Relaxed surfaces of PtHf5Mg6I36 (P321)

Miller indices refer to the conventional cell with roughly a = 12.4 Å, c = 14.0 Å. A slab's termination, or an adsorbate's site, needn't be the most stable one. Unless it was free, the lattice is the bulk crystal's, which may come from another functional.

A (0001) slab (5 Hf, 36 I, 6 Mg and 1 Pt atoms), relaxed in r2SCAN with the first 18 atoms held:
48
Lattice="12.5835 0 0 -6.2917 10.8976 0 0 0 25.3732" pbc="T T F"
I 6.339 1.092 10.838
I 10.349 1.242 10.846
I 2.192 1.314 10.846
I 4.068 4.862 10.838
I 8.468 4.943 10.838
I 6.334 8.342 10.846
I 0.051 4.696 10.871
I -2.25 8.505 10.871
I 2.199 8.594 10.871
I 4.309 2.427 14.52
I 8.327 2.518 14.52
I -1.898 5.948 14.532
I 6.239 5.952 14.52
I 2.089 6.28 14.532
I -0.192 9.567 14.532
I -0.042 2.204 14.634
I -4.362 9.833 14.634
I 4.405 9.759 14.634
I 8.487 2.312 7.512
I 4.05 2.392 7.512
I 0.043 2.561 7.52
I -2.227 6.033 7.531
I 2.181 5.953 7.531
I 6.338 6.194 7.512
I -4.096 9.58 7.52
I 4.052 9.655 7.52
I 0.046 9.81 7.531
Hf 8.392 0.004 9.187
Mg -2.097 3.635 9.183
Hf 2.099 3.628 9.187
Mg 4.192 7.264 9.183
Hf 8.384 7.265 9.187
Mg -2.095 10.896 9.183
Pt 0 0 16.194
Mg -2.06 3.573 16.199
Hf 6.292 3.633 16.15
Hf 0 7.265 16.241
Mg 4.227 7.327 16.199
Mg -2.167 10.895 16.199
I 1.93 1.064 17.751
I 10.697 1.139 17.751
I 6.248 8.694 17.751
I 6.083 1.335 17.868
I 8.386 4.601 17.868
I -0.055 4.946 17.875
I 4.406 4.962 17.868
I 2.036 8.377 17.875
I -1.981 8.472 17.875

A (10-12) slab (10 Hf, 72 I, 12 Mg and 2 Pt atoms), relaxed in r2SCAN:
96
Lattice="12.5835 0 0 0 25.9166 0 0 0 26.4546" pbc="T T F"
I 8.419 9.519 6.871
I 6.263 22.826 6.928
I 11.995 12.722 7.456
I 2.322 21.623 7.522
I 4.639 8.662 7.576
I 9.943 21.678 7.584
I 12.55 8.493 7.687
I 4.875 12.646 7.8
I 2.473 25.847 8.19
Mg 10.689 10.64 8.333
I 10.116 25.614 8.299
Hf 6.454 10.628 8.552
Mg 4.078 23.825 8.568
Hf 8.281 23.716 8.709
I 12.579 18.746 9.258
I 1.961 5.798 9.499
I 4.022 18.545 9.468
I 6.155 5.571 9.644
I 10.71 5.742 9.569
I 8.43 12.324 9.568
I 8.423 18.514 9.602
I 6.378 25.514 9.676
Hf 2.067 20.523 10.101
Pt 0.026 7.54 10.208
Mg 10.471 20.473 10.218
Mg 4.132 7.513 10.274
I 1.955 9.309 10.885
I 10.726 9.362 10.865
I 0.007 22.348 10.895
I 4.032 22.419 11.012
I 6.043 9.642 11.117
I 8.459 22.514 11.173
I 8.407 2.811 11.387
I 6.291 15.656 11.429
I 12.556 2.509 11.5
I 2.14 15.439 11.522
I 10.292 15.526 11.549
I 4.402 2.57 11.587
Mg 10.555 4.58 12.215
Mg 4.131 17.476 12.19
Hf 6.333 4.55 12.336
Hf 8.33 17.458 12.262
I 12.579 6.594 12.743
I 2.092 19.476 12.771
I 10.33 19.406 12.931
I 4.333 6.463 13.02
I 6.277 19.283 13.047
I 8.366 6.377 13.099
I 12.569 12.644 13.408
I 2.075 25.549 13.355
I 10.624 25.463 13.435
I 4.039 12.52 13.524
I 8.384 12.451 13.683
I 6.287 25.332 13.712
Hf 0.042 1.46 14.118
Mg 4.264 1.43 14.239
Hf 2.038 14.468 14.193
Mg 10.422 14.451 14.264
I 10.694 3.44 14.867
I 4.001 16.4 14.905
I 8.432 16.488 14.933
I 6.265 3.501 14.954
I -0.001 16.271 15.026
I 2.115 3.199 15.068
I 2.168 9.412 15.282
I 12.335 22.285 15.337
I 10.324 9.507 15.442
I 6.299 9.579 15.559
I 4.434 22.565 15.589
I 8.247 22.618 15.569
Mg 4.179 11.453 16.236
Pt 6.318 24.386 16.246
Mg 10.423 24.414 16.18
Hf 8.359 11.404 16.354
I 12.447 0.439 16.81
I 0.086 6.412 16.779
I 4.418 0.268 16.885
I 2.131 13.412 16.853
I 2.138 19.603 16.887
I 8.253 0.212 16.956
I 10.314 13.382 16.986
I 6.287 13.181 17.196
Hf 1.989 8.21 17.745
Mg 10.37 8.101 17.887
Hf 0.162 21.299 17.903
Mg 4.397 21.287 18.122
I 3.824 6.313 18.155
I 8.764 6.079 18.264
I 11.167 19.28 18.655
I 6.259 23.433 18.767
I 3.652 10.249 18.87
I 8.614 10.303 18.933
I 10.931 23.264 18.879
I 5.704 19.204 18.998
I 12.554 9.101 19.527
I 2.127 22.408 19.584

A (10-13) slab (15 Hf, 108 I, 18 Mg and 3 Pt atoms), relaxed in r2SCAN with the first 94 atoms held:
144
Lattice="12.5835 0 0 6.2917 35.5733 0 0 0 32.0834" pbc="T T F"
I 10.333 19.841 11.761
I 14.783 19.76 11.796
Mg 4.125 5.528 12.105
Pt 12.583 5.528 12.105
I 8.381 0.628 12.395
I 16.625 26.788 12.449
I 8.491 26.869 12.414
I 4.394 0.323 12.526
I 12.531 0.322 12.514
I 12.625 26.628 12.49
Mg 4.193 21.647 12.82
Hf 8.387 21.642 12.822
I 1.93 7.122 13.121
I 10.696 7.19 13.092
I 6.1 7.407 13.11
I 8.484 16.445 13.245
I 4.058 16.511 13.216
I 12.631 16.651 13.165
Mg 10.521 2.245 13.513
Hf 6.292 2.207 13.577
I 14.76 23.501 13.823
I 10.36 23.426 13.855
I 8.327 32.739 13.867
I 16.893 32.655 13.903
I 6.343 23.287 13.95
I 12.541 32.495 14.096
Mg 10.488 18.307 14.253
Hf 14.685 18.307 14.253
I 12.541 4.118 14.409
I 8.327 3.874 14.638
I 4.309 3.958 14.602
I 6.343 13.326 14.555
I 14.76 13.112 14.683
I 10.36 13.187 14.651
Hf 6.292 34.407 14.928
Mg 10.521 34.369 14.992
I 12.631 19.962 15.341
I 4.058 20.102 15.289
I 8.484 20.169 15.261
I 6.1 29.207 15.396
I 10.696 29.423 15.414
I 14.513 29.491 15.385
Mg 4.193 14.967 15.685
Hf 8.387 14.971 15.683
I 6.239 0.718 15.992
I 10.686 0.717 15.979
I 12.625 9.985 16.015
I 2.089 0.412 16.11
I 8.491 9.744 16.092
I 4.041 9.826 16.057
Pt 12.583 31.086 16.401
Mg 16.708 31.086 16.401
I 10.333 16.772 16.745
I 14.783 16.854 16.71
I 8.381 26.186 16.691
I 6.334 16.613 16.786
I 12.531 25.88 16.809
I 16.977 25.881 16.822
Hf 2.095 11.627 17.118
Mg 10.485 11.632 17.116
I 10.696 32.748 17.388
I 14.513 32.68 17.417
I 6.1 32.965 17.406
I 2.192 6.429 17.54
I 10.349 6.496 17.512
I 6.339 6.636 17.46
Mg 10.521 27.803 17.809
Hf 6.292 27.765 17.873
I 8.468 13.486 18.118
I 12.635 13.272 18.246
I 4.068 13.411 18.151
I 10.601 22.64 18.199
I 14.619 22.724 18.163
I 6.249 22.48 18.392
Mg 4.197 8.291 18.549
Hf 8.393 8.291 18.549
I 12.541 29.676 18.705
I 4.068 3.172 18.946
I 12.635 3.311 18.851
I 8.327 29.432 18.934
I 16.893 29.516 18.898
I 8.468 3.097 18.979
Hf 12.583 24.392 19.224
Mg 16.813 24.354 19.288
I 6.339 9.947 19.637
I 10.349 10.087 19.585
I 2.192 10.154 19.557
I 12.392 19.192 19.691
I 4.405 19.408 19.709
I 8.221 19.476 19.68
Hf 2.095 4.956 19.979
Mg 10.485 4.951 19.981
I 6.239 26.277 20.288
I 10.686 26.275 20.275
I 8.637 29.627 7.351
I 6.099 10.179 8.078
I 6.696 26.335 8.639
I 10.559 26.54 8.956
I 14.855 26.614 8.962
I 7.944 6.824 9.317
I 4.093 7.075 9.623
I 12.468 7.003 9.804
Hf 8.591 28.419 9.785
Mg 17.285 27.558 9.926
I 12.644 23.373 10.233
I 16.641 23.235 10.348
I 8.503 23.094 10.375
Hf 6.057 8.92 10.49
Mg 9.959 7.995 10.608
I 6.133 29.826 10.585
I 10.21 30.209 11.01
I 6.04 3.605 11.085
I 1.911 3.933 11.097
I 10.7 3.855 11.118
I 8.554 10.252 11.352
Mg 10.404 25.032 11.412
Hf 14.633 24.968 11.402
I 4.454 10.75 11.692
I 6.322 20.014 11.707
I 16.421 35.263 20.25
I 14.68 25.953 20.425
Mg 10.463 21.031 20.68
Pt 6.292 21.069 20.688
I 6.101 0.108 20.794
I 4.068 6.71 21.042
I 8.534 6.858 21.008
I 12.679 6.564 21.147
I 10.755 15.842 21.11
I 14.851 16.345 21.445
Hf 8.583 1.513 21.536
Mg 4.711 2.382 21.478
I 8.22 22.649 21.69
I 4.414 22.745 21.68
I 12.337 22.987 21.714
Mg 3.672 18.603 22.193
Hf 12.355 17.666 22.322
I 2.268 3.314 22.418
I 10.585 3.357 22.382
I 6.716 3.589 22.757
I 6.178 19.596 22.994
I 10.389 19.508 23.182
I 14.238 19.768 23.486
I 8.683 0.278 23.96
I 12.404 16.402 24.729

A (01-12) slab (10 Hf, 72 I, 12 Mg and 2 Pt atoms), relaxed in r2SCAN with the first 48 atoms held:
96
Lattice="12.5835 0 0 0 25.9166 0 0 0 30.9934" pbc="T T F"
I 2.176 2.108 13.41
I 4.394 15.068 13.396
I 12.531 15.077 13.388
I 10.36 2.176 13.454
I 6.343 2.333 13.516
I 8.221 9.215 13.468
I 4.405 9.277 13.508
Hf 0 12.243 13.506
Mg 4.229 12.169 13.511
Hf 2.095 25.175 13.541
Mg 10.485 25.179 13.544
I 8.381 15.347 13.576
I 6.339 22.147 13.558
I 10.349 22.269 13.646
I 12.392 9.383 13.697
I 2.192 22.33 13.685
I 4.058 5.225 15.406
I 8.484 5.164 15.367
I 6.1 18.111 15.354
Mg 4.193 2.314 15.508
Hf 8.387 2.319 15.51
I 0.047 5.346 15.493
I 2.089 12.147 15.476
Hf 6.292 15.251 15.546
Mg 10.521 15.325 15.541
I 10.696 18.217 15.544
I 0.051 25.16 15.536
I 1.93 18.279 15.584
I 4.068 25.318 15.598
I 8.468 25.386 15.642
I 6.239 12.417 15.664
I 10.686 12.426 15.655
I 2.199 8.22 17.303
I 10.333 8.295 17.351
I 12.541 21.028 17.353
I 4.309 21.278 17.378
I 8.327 21.354 17.427
I 6.334 2.323 17.488
Hf 2.101 5.371 17.474
Mg 10.488 5.371 17.474
I 6.334 8.418 17.46
I 8.327 15.304 17.521
Pt 0 18.329 17.474
Mg 4.125 18.329 17.474
I 10.333 2.447 17.597
I 2.199 2.522 17.645
I 4.309 15.381 17.571
I 12.541 15.631 17.596
I 10.862 5.89 7.383
I 2.34 5.984 7.963
I 10.08 21.95 9.314
I 12.49 8.857 9.517
Hf 12.435 5.881 9.588
I 4.447 9.421 9.598
I 8.245 9.234 9.679
I 6.037 21.847 9.714
I 12.531 3.178 9.861
Mg 3.683 6.853 10.189
I 3.965 25.235 11.339
I 6.158 6.547 11.473
Mg 10.482 9.117 11.535
I 10.641 12.095 11.459
I 2.056 12.212 11.54
Hf 8.468 21.95 11.493
I 8.425 24.889 11.469
I 10.434 6.178 11.588
Pt 6.315 9.272 11.561
I 6.355 11.949 11.575
I 0.039 25.145 11.575
Mg 4.405 22.592 11.813
I 1.769 6.131 11.92
I 8.535 19.244 11.882
I 0.335 11.597 19.104
Mg 10.288 20.888 19.139
I 6.243 24.256 19.244
I 0.029 5.377 19.446
Hf 8.332 8.313 19.428
I 4.256 11.393 19.446
I 1.948 18.404 19.356
I 8.399 5.496 19.524
Mg 4.098 8.496 19.513
I 10.778 18.242 19.484
I 6.177 18.588 19.527
Hf 6.205 21.541 19.513
I 4.017 5.559 19.573
I 8.618 11.213 19.563
Mg 11.056 10.77 20.86
I 2.279 14.456 21.188
I 8.648 21.487 21.285
I 6.334 8.378 21.439
I 10.353 8.208 21.534
I 2.058 8.788 21.475
Hf 2.254 11.756 21.455
I 4.584 21.529 21.69
I 12.356 11.75 23.069
I 3.836 11.651 23.648
